Relaxed point defects in Sr6Si2O (P21/c)

Each is one defect in a periodic cell, named by the atoms that it adds and removes. Nearby atoms may have rearranged, and its site needn't be the most stable one. Unless it was free, the lattice is the bulk crystal's, which may come from another functional.

One interstitial Ca atom (CaO6Si12Sr36, charge +2), loosely relaxed in r2SCAN:
55
Lattice="7.2048 7.6274 -0.0083 7.2377 0 10.3117 7.1719 -7.6274 -10.3282" pbc="T T T"
Si 7.291 -4.267 -7.775
Si 10.614 -0.384 -7.757
Sr 13.703 0.235 -7.845
Sr 11.406 -3.323 -7.651
Sr 9.434 -5.999 -5.741
Sr 8.656 -2.359 -5.682
Sr 9.44 1.562 -5.627
O 10.797 -3.75 -5.208
O 10.83 3.772 -5.107
Sr 12.926 -5.182 -4.723
Sr 12.916 2.413 -4.65
Sr 12.144 -1.512 -4.618
Sr 10.176 -4.04 -2.782
Sr 7.801 -0.187 -2.664
Si 18.15 0.516 -2.657
Si 7.068 -3.259 -2.554
Si 14.27 -3.258 -2.595
Sr 10.185 3.573 -2.556
Sr 15.071 -0.135 -2.525
Si 10.835 0.48 -2.523
Sr 5.835 2.369 -0.86
Sr 19.524 -1.371 -0.577
Sr 13.008 -5.328 -0.536
Sr 5.05 -1.355 -0.453
Sr 12.32 -1.403 -0.488
Sr 13.04 2.263 -0.464
O 14.391 -7.587 -0.041
O 14.394 0.023 0.002
Sr 8.812 -2.542 0.136
Sr 15.738 -2.224 0.446
O 6.836 0.283 0.389
Sr 16.518 1.397 0.439
Sr 2.052 1.504 0.476
Sr 8.516 5.435 0.481
Sr 9.149 1.451 0.562
Ca 5.577 1.275 2.042
Sr 7.324 -1.02 2.53
Sr 13.755 0.22 2.491
Si 14.568 3.409 2.545
Sr 11.421 -3.656 2.647
Si 3.4 -0.558 2.575
Si 10.602 -0.568 2.551
Si 7.323 3.497 2.646
Sr 11.337 3.999 2.62
Sr 9.408 1.595 4.621
Sr 8.706 5.341 4.696
Sr 8.837 -2.519 4.946
O 10.797 3.848 5.121
Sr 12.914 2.47 5.548
Sr 12.17 6.145 5.54
Sr 12.182 -1.547 5.625
Sr 10.151 3.697 7.57
Si 14.335 4.44 7.62
Si 10.993 0.571 7.664
Sr 7.891 -0.101 7.799

One interstitial Ca atom (CaO6Si12Sr36), loosely relaxed in r2SCAN:
55
Lattice="7.2048 7.6274 -0.0083 7.2377 0 10.3117 7.1719 -7.6274 -10.3282" pbc="T T T"
Sr 13.755 0.592 -7.966
Ca 12.885 -2.569 -7.854
Si 7.349 -4.114 -7.814
Si 10.653 -0.507 -7.693
Sr 10.558 -4.538 -7.597
Sr 8.702 -2.348 -5.632
Sr 9.438 1.582 -5.645
Sr 9.26 -6.256 -5.31
O 10.786 3.818 -5.151
O 10.601 -3.985 -5.128
Sr 12.854 -5.226 -4.789
Sr 12.105 -1.496 -4.612
Sr 12.84 2.411 -4.605
Sr 10.074 -4.026 -2.675
Si 14.314 -3.315 -2.735
Si 7.013 -3.23 -2.586
Si 18.013 0.461 -2.6
Sr 10.163 3.67 -2.64
Sr 7.861 -0.137 -2.511
Si 10.977 0.536 -2.515
Sr 14.96 -0.274 -2.424
Sr 13.088 -5.269 -0.682
Sr 19.646 -1.294 -0.676
Sr 5.139 -1.351 -0.529
Sr 5.953 2.348 -0.453
Sr 13.099 2.285 -0.479
Sr 12.323 -1.453 -0.417
O 14.427 -7.37 -0.289
O 7.256 -0.009 -0.038
O 14.447 -0.032 0.034
Sr 2.143 1.393 0.132
Sr 8.568 -2.257 0.476
Sr 15.941 -2.163 0.481
Sr 9.426 1.343 0.47
Sr 16.569 1.411 0.488
Sr 8.567 5.449 0.465
Sr 6.674 0.134 2.47
Sr 13.802 0.149 2.503
Si 7.698 3.014 2.523
Si 14.551 3.289 2.542
Si 10.733 -0.601 2.554
Si 3.467 -0.255 2.598
Sr 11.447 4.076 2.617
Sr 11.468 -3.64 2.656
Sr 8.73 -2.412 4.609
Sr 9.563 1.534 4.606
Sr 8.68 5.233 4.59
O 10.878 3.893 5.103
Sr 12.196 -1.535 5.608
Sr 12.977 2.446 5.602
Sr 12.167 6.132 5.561
Sr 7.957 -0.136 7.64
Sr 10.269 3.742 7.574
Si 11.05 0.597 7.682
Si 14.336 4.402 7.669

One interstitial Ca atom (CaO6Si12Sr36, charge +1, atomic moments summing to 0.3 μB), relaxed in r2SCAN:
55
Lattice="7.2048 7.6274 -0.0083 7.2377 0 10.3117 7.1719 -7.6274 -10.3282" pbc="T T T"
Sr 13.872 0.561 -7.982
Ca 12.78 -2.582 -7.894
Si 7.311 -4.107 -7.799
Si 10.679 -0.501 -7.691
Sr 10.491 -4.556 -7.602
Sr 9.42 1.588 -5.655
Sr 8.697 -2.345 -5.618
Sr 9.278 -6.238 -5.244
O 10.783 3.806 -5.157
O 10.639 -3.987 -5.144
Sr 12.882 -5.238 -4.799
Sr 12.102 -1.508 -4.604
Sr 12.841 2.413 -4.644
Sr 10.121 -4.008 -2.652
Si 14.318 -3.305 -2.726
Si 7.057 -3.266 -2.616
Si 18.007 0.464 -2.602
Sr 10.154 3.678 -2.649
Sr 7.879 -0.154 -2.517
Si 10.988 0.542 -2.529
Sr 14.936 -0.252 -2.429
Sr 13.112 -5.263 -0.657
Sr 19.628 -1.267 -0.661
Sr 5.145 -1.377 -0.555
Sr 5.962 2.316 -0.466
Sr 13.108 2.284 -0.486
Sr 12.313 -1.441 -0.409
O 14.446 -7.37 -0.28
O 7.253 -0.023 -0.035
O 14.446 -0.029 0.024
Sr 2.176 1.378 0.086
Sr 8.579 5.445 0.446
Sr 8.584 -2.26 0.456
Sr 15.928 -2.146 0.483
Sr 9.4 1.37 0.484
Sr 16.562 1.424 0.48
Sr 6.636 0.144 2.466
Sr 13.806 0.159 2.499
Si 14.553 3.306 2.535
Sr 11.438 -3.641 2.646
Si 10.725 -0.579 2.56
Si 3.416 -0.253 2.611
Si 7.634 3.064 2.574
Sr 11.455 4.07 2.614
Sr 8.725 -2.408 4.625
Sr 9.551 1.532 4.629
Sr 8.719 5.223 4.625
O 10.882 3.88 5.103
Sr 12.198 -1.546 5.601
Sr 12.984 2.441 5.611
Sr 12.184 6.11 5.572
Sr 7.955 -0.151 7.637
Sr 10.28 3.751 7.578
Si 11.057 0.593 7.674
Si 14.319 4.401 7.688
